Relaxed structures: amorphous Ge37As20Se43

A learned potential made each cell by melting and quenching, and DFT then relaxed it at 0 K.

A cell of the glass, with its volume free (20 As, 37 Ge and 43 Se atoms), relaxed in r2SCAN+rVV10:
100
Lattice="13.9877 0 0 0 13.9877 0 0 0 13.9877" pbc="T T T"
Ge 12.99 8.037 0.147
Se 12.887 3.33 0.181
Se 0.18 10.94 0.2
Se 9.023 1.796 0.381
Ge 12.016 5.617 0.401
Se 2.878 3.895 0.468
As 1.631 7.477 0.724
Se 7.406 12.186 0.658
Se 10.131 8.061 0.966
Se 7.043 9.18 1.301
Se 6.82 5.154 1.426
As 5.607 13.481 1.63
As 3.835 11.755 1.84
Se 10.37 4.644 2.046
Ge 4.02 4.966 2.549
Ge 0.32 4.404 2.613
Ge 6.719 7.229 2.566
Ge 13.106 8.651 2.585
Ge 9.28 1.359 2.701
Se 0.949 1.97 2.701
Se 1.505 8.645 2.82
Ge 5.343 10.017 2.798
Ge 10.258 6.902 2.946
Se 4.526 2.469 2.983
Se 11.629 1.351 3.161
Se 12.136 10.746 3.369
As 8.993 13.064 3.42
Ge 12.047 3.689 3.708
Se 4.676 7.842 3.661
Ge 6.609 13.156 3.905
As 8.289 3.183 4.055
Se 12.231 7.062 4.227
Ge 2.402 2.591 4.437
Se 8.334 7.266 4.373
Se 2.072 4.954 4.46
Se 1.42 12.556 4.587
Ge 6.072 2.585 4.818
Se 6.261 10.954 4.762
Ge 13.569 11.148 5.182
As 10.068 13.779 5.535
As 5.371 0.41 5.629
As 10.863 4.224 5.868
Se 5.311 4.606 5.852
Ge 9.451 2.191 6.006
Se 0.511 8.944 5.963
Ge 2.942 9.797 6.249
Ge 7.394 5.71 6.513
As 2.607 1.947 6.713
Ge 1.511 13.799 6.657
As 13.101 0.292 7.043
Se 12.993 4.103 6.988
As 12.279 11.983 7.074
Se 8.698 12.651 7.161
Ge 5.808 7.583 7.394
Ge 6.937 0.225 7.499
Se 11.012 8.619 7.534
Se 3.399 7.643 7.56
Se 8.06 2.307 7.958
As 2.221 11.657 8.034
Ge 13.322 8.87 8.178
Se 6.524 9.734 8.192
As 10.254 6.671 8.639
Ge 13.909 11.179 8.733
Ge 12.416 5.451 8.855
Se 5.404 13.707 9.201
Se 0.162 7 9.361
Ge 13.151 0.519 9.517
Se 6.325 6.343 9.619
Se 1.326 1.401 9.831
As 5.359 4.086 9.811
Ge 3.45 11.224 10.139
As 8.674 11.992 10.237
Se 11.359 1.955 10.306
Ge 3.959 7.688 10.309
As 5.473 9.792 10.343
Se 3.082 4.509 10.572
As 12.816 12.289 10.588
Ge 12.464 4.002 10.848
Ge 10.36 7.495 10.999
Se 1.846 9.494 11.064
As 8.585 0.261 11.178
Se 11.795 9.365 11.253
Ge 6.488 12.85 11.315
Se 8.446 8.577 11.89
Ge 9.828 10.658 11.9
Ge 1.218 1.682 12.198
Se 6.113 3.691 12.153
Se 10.709 5.277 12.177
Ge 3.011 12.643 12.153
Ge 0.518 12.418 12.359
As 0.417 4.038 12.471
Ge 4.057 4.912 12.73
Se 3.42 0.902 12.856
Ge 7.136 6.075 13.021
Se 4.814 7.144 12.996
Se 13.56 0.396 13.286
Ge 2.05 9.577 13.51
Ge 8.944 13.597 13.456
As 4.128 10.902 13.556
Se 10.658 11.914 13.77

A cell of the glass, with its volume free (20 As, 37 Ge and 43 Se atoms), relaxed in r2SCAN+rVV10:
100
Lattice="13.9163 0 0 0 13.9163 0 0 0 13.9163" pbc="T T T"
Ge 10.862 2.069 0.065
As 5.856 13.014 0.136
Se 2.652 4.083 0.241
Ge 12.491 4.724 0.155
Se 2.366 11.634 0.339
Se 11.712 10.338 0.536
As 5.691 1.506 0.63
Se 4.756 7.633 0.599
Ge 0.088 12.777 0.955
Se 0.974 1.115 1.233
As 11.355 13.889 1.197
Se 10.562 3.99 1.406
Ge 0.71 4.79 1.427
Ge 7.734 12.518 1.613
Ge 4.11 12.519 1.777
As 5.407 5.832 2.024
As 7.677 2.099 2.119
Se 1.223 7.017 2.112
Se 7.741 6.425 2.324
Se 7.985 10.264 2.295
Ge 10.368 10.155 2.529
Se 10.669 7.809 2.975
Se 4.73 10.659 3.067
Se 3.926 0.508 3.233
As 13.584 1.489 3.204
As 7.822 0.059 3.518
Ge 13.587 12.041 3.528
Ge 10.289 13.819 3.463
Ge 0.51 3.74 3.61
Se 6.469 3.135 3.949
As 4.839 7.375 3.884
Ge 2.615 6.355 4.002
Se 0.92 10.036 4.014
Se 2.793 4.014 4.284
As 11.202 11.641 4.343
Ge 7.541 5.223 4.353
Ge 13.176 7.339 4.506
Se 12.659 4.846 4.658
Ge 3.031 10.972 4.716
Ge 2.748 13.375 5.021
Se 10.801 1.631 5.079
As 0.339 13.883 5.085
Ge 9.904 7.679 5.271
Se 9.477 5.324 5.67
Se 5.76 6.091 5.693
Se 7.961 8.932 5.724
Se 1.512 7.197 5.994
Se 7.027 12.22 6.174
Se 11.792 8.148 6.56
Se 3.897 9.93 6.625
As 10.002 0.25 6.896
Ge 9.104 10.849 6.863
As 7.489 0.558 6.971
Se 3.719 13.875 7.128
Se 1.104 2.908 7.154
Ge 1.657 5.212 7.463
As 0.745 11.215 7.735
Se 12.354 11.732 7.905
Ge 5.032 11.787 7.885
As 4.015 4.999 8.058
Se 11.57 3.701 8.437
Ge 9.26 7.77 8.389
Ge 1.179 13.622 8.511
Se 7.314 3.821 8.759
As 4.246 7.329 8.817
As 10.478 1.633 8.923
Ge 12.575 0.198 9.202
Ge 13.699 2.695 9.203
Se 8.382 10.022 9.236
Se 7.287 0.024 9.345
As 0.3 6.132 9.274
Ge 7.73 6.035 9.718
Ge 1.485 10.153 9.88
Ge 2.052 7.713 9.983
Se 4.079 1.761 10.2
Ge 6.454 2.11 10.245
Ge 3.318 4.024 10.175
Se 11.105 7.793 10.173
Ge 10.855 10.399 10.161
Se 3.652 10.863 10.663
As 0.909 4.358 10.821
As 5.753 7.178 10.756
Se 1.422 13.914 11.052
Se 11.669 13.457 11.386
Se 13.743 10.249 11.636
As 5.004 5.099 11.73
Se 9.025 5.098 11.677
Ge 3.456 12.826 12.116
Ge 10.117 7.19 12.264
Ge 13.691 12.584 12.287
Se 1.912 7.72 12.394
Se 9.097 1.135 12.522
Se 12.49 2.933 12.482
Ge 7.016 2.398 12.673
Ge 10.024 10.568 12.685
Ge 3.428 6.14 13.227
Se 8.552 8.636 13.256
Ge 7.113 4.83 13.367
Se 12.206 6.951 13.411
Ge 9.496 12.831 13.855

A cell of the glass, with its volume free (20 As, 37 Ge and 43 Se atoms), relaxed in r2SCAN+rVV10:
100
Lattice="13.8874 0 0 0 13.8874 0 0 0 13.8874" pbc="T T T"
Ge 7.993 10.255 0.183
Se 13.162 13.25 0.218
As 13.034 4.576 0.261
Se 10.329 10.745 0.259
Se 4.74 2.105 0.366
Se 4.063 8.041 0.371
Ge 11.111 3.066 0.809
Ge 3.038 3.879 0.872
Se 10.725 7.257 1.167
Ge 10.747 13.502 1.172
Se 9.027 3.956 1.59
Ge 0.37 1.107 1.746
Ge 13.066 7.468 1.894
Se 4.713 11.454 1.89
Se 5.926 5.743 1.994
Ge 1.334 9.713 2.229
Ge 2.768 13.628 2.359
Se 11.989 1.737 2.636
As 13.858 5.26 2.583
Ge 10.47 9.937 2.706
As 7.909 9.958 2.682
Ge 10.066 5.708 2.824
Se 7.464 13.839 2.913
Ge 3.723 9.527 2.96
Se 3.194 3.262 3.209
Ge 5.695 3.433 3.286
Se 0.965 11.965 3.298
Ge 4.895 7.36 3.505
Se 11.031 12.304 3.504
Ge 6.439 11.77 3.552
Se 13.326 8.687 3.965
As 11.983 4.91 4.149
Ge 7.12 8.152 4.21
Ge 9.269 13.617 4.458
Se 3.635 0.191 4.658
Se 8.8 6.501 4.672
Se 2.979 6.759 4.793
As 10.014 1.936 5.188
Ge 2.328 12.261 5.35
Ge 12.364 7.046 5.436
Se 3.588 10.172 5.433
Se 5.792 4.598 5.518
As 3.451 4.591 5.778
Ge 5.839 11.404 6.013
Se 12.636 12.982 6.056
Se 7.156 9.269 6.319
Se 13.694 2.558 6.391
Se 8.692 12.303 6.381
Se 10.838 8.497 6.605
Se 8.157 2.192 6.701
Ge 11.729 1.179 6.897
Se 0.312 6.389 6.869
Ge 0.722 12.594 7.274
Ge 5.404 7.254 7.441
Se 10.812 4.812 7.631
Se 4.249 1.784 7.674
Ge 13.168 4.394 7.782
Ge 7.929 0.13 7.889
As 0.838 10.205 7.962
Se 7.521 5.851 8.12
Se 3.499 5.42 8.203
Ge 12.373 9.44 8.177
Ge 5.569 0.17 8.798
As 4.187 12.015 8.753
As 1.178 0.473 8.994
Se 11.01 11.131 9.078
Ge 10.917 1.663 9.314
Ge 4.695 3.581 9.258
Se 4.744 8.478 9.547
Ge 7.25 3.586 9.6
As 5.974 10.534 9.662
As 10.856 5.893 9.788
Se 9.198 13.787 9.841
Ge 12.591 7.698 9.907
As 0.893 6.628 10.032
As 12.894 0.179 10.172
As 0.015 4.251 10.154
Ge 8.444 6.489 10.211
Ge 2.318 12.604 10.29
As 0.795 10.604 10.382
Se 8.568 8.772 10.833
As 12.459 11.731 10.9
Se 6.216 0.991 11.001
Se 3.035 3.239 11.001
As 11.783 4.267 11.247
Se 7.55 4.959 11.719
Se 11.877 8.559 12.016
Ge 4.136 1.461 12.083
As 5.462 10.571 12.09
Ge 2.956 8.878 12.241
Se 1.39 6.705 12.421
Ge 12.856 1.312 12.485
Se 2.779 13.402 12.498
As 6.899 8.539 12.603
Se 10.342 1.659 12.917
Se 7.047 12.178 13.044
Ge 13.763 8.328 13.446
Se 1.255 10.339 13.61
Ge 4.663 5.65 13.7
As 0.891 2.841 13.816

A cell of the glass, with its volume free (20 As, 37 Ge and 43 Se atoms), relaxed in r2SCAN+rVV10:
100
Lattice="13.801 0 0 0 13.801 0 0 0 13.801" pbc="T T T"
Se 9.793 5.578 0.041
Ge 8.036 12.275 0.015
Se 11.949 2.565 0.135
As 8.797 3.419 0.168
Ge 0.718 2.096 0.49
Se 7.011 0.653 0.77
Se 4.049 5.637 0.844
Ge 12.304 12.778 0.844
Ge 12.84 9.355 1.026
Se 3.358 2.043 1.269
Se 0.701 7.678 1.328
Ge 12.997 5.797 1.542
Se 10.609 8.7 1.578
As 6.934 4.043 1.699
Ge 1.972 11.435 1.811
Ge 7.752 6.475 2.073
As 3.81 9.794 2.247
Ge 3.105 4.171 2.406
As 13.389 11.238 2.465
As 10.871 0.175 2.608
Ge 8.439 0.879 2.635
Ge 11.5 2.725 2.633
Se 0.198 2.117 2.932
As 7.3 10.327 2.92
As 5.239 11.679 3.009
Ge 0.663 4.513 3.09
Ge 11.364 6.961 3.065
Se 2.29 13.355 3.309
Se 8.337 3.12 3.441
Se 5.757 6.909 3.491
Ge 10.967 11.787 3.969
Se 9.377 6.094 4.154
Se 4.626 3.839 4.332
Se 2.183 6.824 4.415
Ge 3.159 9.057 4.528
Ge 8.567 11.721 4.541
Ge 6.69 8.719 4.647
Se 7.535 0.069 4.669
Se 12.35 8.253 4.858
Se 13.337 4.386 5.255
Ge 2.926 2.052 5.449
Se 1.229 10.198 5.438
Ge 2.537 12.165 5.365
As 8.965 8.241 5.544
As 4.967 11.802 5.507
Ge 3.589 5.49 5.783
Se 12.016 12.348 6.057
As 4.918 9.498 6.199
Ge 13.081 6.525 6.28
Se 8.236 10.727 6.678
Se 4.946 1.247 6.793
Se 10.761 2.088 6.81
Se 2.275 3.934 7.147
Se 1.559 13.619 7.059
Se 5.111 6.456 7.28
Ge 10.405 13.573 7.381
Ge 6.188 3.319 7.553
Se 8.299 7.197 7.587
As 1.101 7.338 7.751
Ge 7.957 12.913 7.917
Se 11.648 5.62 8.027
Ge 3.448 0.284 8.447
Se 11.518 9.579 8.354
Ge 12.487 2.088 8.579
Ge 10.342 7.543 8.735
As 7.893 1.893 8.77
Ge 3.697 7.77 8.927
Ge 3.988 3.786 8.957
Ge 13.636 8.876 9.243
Se 11.981 13.321 9.343
As 0.539 5.592 9.459
As 9.12 3.888 9.663
Se 1.242 10.779 9.66
Se 4.485 12.387 9.672
Se 2.743 1.92 10.017
Se 6.096 8.779 9.98
Se 8.397 11.648 9.973
Se 2.998 5.649 10.291
Se 11.103 2.913 10.558
As 6.929 1.307 10.98
Se 13.47 7.268 11.023
Se 9.818 7.301 11.054
Se 6.191 5.218 11.269
Ge 7.429 7.261 11.357
As 11.079 0.134 11.527
Ge 8.625 13.359 11.586
Ge 4.608 0.104 11.652
Ge 7.834 3.494 11.724
Ge 1.378 10.566 12.069
Ge 5.289 9.562 12.192
As 12.783 9.873 12.437
Se 3.03 8.799 12.515
As 11.12 11.638 12.783
Se 1.271 3.915 12.897
Se 5.605 11.801 13.046
As 0.215 0.026 13.136
Ge 3.799 3.665 13.106
Ge 12.12 4.923 13.084
As 2.264 12.52 13.353
Se 6.891 8.281 13.466

A cell of the glass, with its volume free (20 As, 37 Ge and 43 Se atoms), relaxed in r2SCAN+rVV10:
100
Lattice="13.8571 0 0 0 13.8571 0 0 0 13.8571" pbc="T T T"
As 5.677 13.819 0.175
Ge 7.999 12.827 0.303
Ge 9.266 2.461 0.371
Se 11.834 7.381 0.382
As 1.902 8.786 0.497
Ge 0.274 7.006 1.01
Se 9.845 0.243 1.089
Ge 8.045 10.455 1.134
Se 11.131 3.701 1.213
Se 0.239 10.364 1.288
Se 4.353 10.754 1.338
As 7.305 3.587 1.367
Se 10.238 10.242 1.944
Se 13.531 0.289 2.031
Se 7.852 6.858 2.01
Ge 2.046 13.742 1.967
Se 3.391 1.777 2.556
Ge 6.226 10.284 2.771
As 2.612 8.282 2.873
Ge 10.024 7.983 2.99
Ge 3.059 11.78 3.086
As 7.263 1.887 3.232
Ge 2.198 4.387 3.212
As 0.723 6.682 3.388
As 1.228 10.192 3.575
As 6.708 12.444 3.788
As 9.528 2.382 4.052
Ge 9.284 4.979 4.301
As 6.06 8.338 4.288
Se 4.208 5.167 4.411
As 12.671 7.664 4.584
Ge 3.985 1.148 4.769
As 4.532 12.579 4.904
Se 11.797 5.423 5.02
As 8.345 8.984 4.989
As 5.879 2.691 5.223
Se 1.094 3.803 5.466
Ge 7.905 11.363 5.666
Se 0.241 12.15 5.941
Se 12.251 1.654 6.004
Se 2.779 9.499 6.045
As 10.071 12.589 6.032
Ge 9.106 1.058 6.093
Ge 2.503 5.853 6.101
Se 8.01 5.034 6.389
Ge 5.22 9.311 6.401
Se 6.787 0.8 6.525
Ge 2.383 1.987 6.516
Se 11.132 9.349 6.605
Ge 0.358 0.537 6.766
Ge 9.003 8.471 7.329
Ge 2.04 11.33 7.335
Ge 11.547 5.271 7.445
Se 5.387 7.25 7.53
As 6.385 11.152 7.631
Se 3.451 13.168 7.912
As 11.928 2.843 8.097
Ge 9.259 6.155 8.097
Se 9.57 2.303 8.204
Se 13.491 6.473 8.205
Ge 4.083 2.744 8.372
Se 10.136 12.205 8.409
Se 3.088 5.006 8.57
Ge 12.08 10.347 8.644
As 7.785 9.742 9.059
Se 13.664 13.64 9.064
Se 6.646 4.038 9.445
Se 1.687 10.162 9.381
Ge 1.037 3.885 9.498
Ge 5.933 8.103 9.788
Ge 2.096 13.677 9.82
Ge 9.405 0.289 9.992
Se 6.245 0.721 9.978
Ge 7.597 6.193 10.087
Ge 12.62 7.127 10.338
Se 10.944 8.764 10.353
Se 2.773 2.009 10.488
Ge 11.933 0.277 10.944
Se 11.584 5.058 11.075
Se 4.649 11.149 11.114
Ge 6.914 2.642 11.326
As 2.252 11.622 11.255
Se 0.832 7.626 11.43
Ge 1.625 5.353 11.623
Ge 6.029 12.995 11.731
Se 9.312 2.52 11.814
Se 8.315 12.2 11.816
As 4.153 5.365 12.136
Se 13.041 1.981 12.247
Se 12.649 12.258 12.342
Se 8.077 5.657 12.427
Se 7.545 9.401 12.887
Ge 12.001 5.167 13.403
Ge 13.776 0.127 13.522
Se 2.309 13.807 13.453
Ge 5.914 2.39 13.584
Se 3.761 3.433 13.566
Se 0.529 4.706 13.821
Se 4.533 7.013 13.83
Ge 6.963 7.292 13.756

A cell of the glass, with its volume free (20 As, 37 Ge and 43 Se atoms), relaxed in r2SCAN+rVV10:
100
Lattice="13.8445 0 0 0 13.8445 0 0 0 13.8445" pbc="T T T"
Se 4.095 13.613 0.034
As 6.415 6.515 0.199
Ge 6.362 12.906 0.34
As 11.439 0.799 0.729
Se 7.994 0.755 0.784
Se 1.946 2.521 1.207
Se 10.346 11.09 1.302
Ge 12.72 11.097 1.283
Se 0.598 6.336 1.391
Se 2.298 9.108 1.355
Ge 13.817 3.995 1.471
As 10.236 6.554 1.517
Ge 6.099 4.495 1.567
Ge 9.77 4.167 1.683
As 13.474 13.5 1.661
Se 6.811 8.168 1.859
Ge 11.726 2.752 2.209
Ge 4.077 10.611 2.276
Se 6.631 11.776 2.432
Ge 8.362 13.409 2.868
As 7.791 3.468 3.031
Se 4.207 5.111 2.958
Ge 3.159 2.99 3.248
Ge 8.509 7.095 3.19
Se 2.321 12.293 3.208
Ge 13.771 7.423 3.414
As 12.852 9.77 3.419
As 10.194 11.931 3.55
Se 4.76 1.3 3.592
Ge 12.169 13.464 3.73
Se 12.09 5.95 4.252
Se 9.454 8.919 4.317
Se 11.584 1.859 4.397
Ge 0.84 10.858 4.597
Se 1.26 2.993 4.668
As 7.493 5.281 4.651
Ge 4.426 9.999 4.729
Se 1.835 7.159 4.849
Ge 3.332 13.77 4.947
Se 7.867 0.568 4.982
Se 5.91 8.415 5.604
Se 13.533 12.709 5.603
Ge 2.352 9.254 5.858
Ge 7.383 12.198 5.891
As 9.472 4.554 6.018
Se 4.738 12.083 6.098
Ge 1.518 1.202 6.333
Ge 8.1 9.407 6.306
Ge 11.922 6.635 6.574
Se 11.163 10.043 6.898
Se 6.146 2.639 7.121
Se 4.683 5.849 7.216
Ge 1.951 4.917 7.266
As 9.497 6.681 7.265
Ge 13.19 8.697 7.273
Se 11.079 13.816 7.378
Se 12.77 4.579 7.534
Ge 8.39 3.072 7.786
Se 2.915 2.612 7.972
As 2.668 9.278 8.331
Se 7.494 12.881 8.302
Ge 5.353 0.491 8.445
Ge 9.188 0.767 8.546
Ge 11.498 11.724 8.485
Ge 4.523 7.688 8.763
Ge 4.948 4.026 8.941
Se 6.489 8.972 9.198
Se 13.689 11.837 9.429
Ge 10.019 5.761 9.605
Se 1.817 5.341 9.745
Se 12.829 7.906 9.666
Ge 1.392 7.676 9.77
Ge 1.313 1.286 9.903
Se 8.183 4.207 9.886
Ge 12.518 5.237 9.912
Se 2.943 13.209 10.052
Se 10 10.993 10.161
Se 11.702 2.053 10.501
Se 6.241 1.218 10.692
As 9.615 0.957 11.009
As 4.385 6.69 11.049
Se 2.912 2.646 11.483
Se 9.638 7.329 11.467
As 6.341 8.169 11.52
Ge 4.181 0.636 11.637
As 3.187 10.23 11.678
Ge 12.912 12.238 11.669
As 10.426 12.563 11.887
As 2.43 7.919 11.994
Se 6.789 11.528 12.294
Se 0.545 0.217 12.361
Ge 12.637 1.861 12.688
Se 13.393 4.073 12.957
As 5.236 9.811 13.007
As 13.467 10.162 12.974
Se 9.246 3.754 13.215
Ge 8.816 6.116 13.368
Ge 3.203 4.224 13.469
Se 5.408 3.13 13.64
As 1.88 10.956 13.681
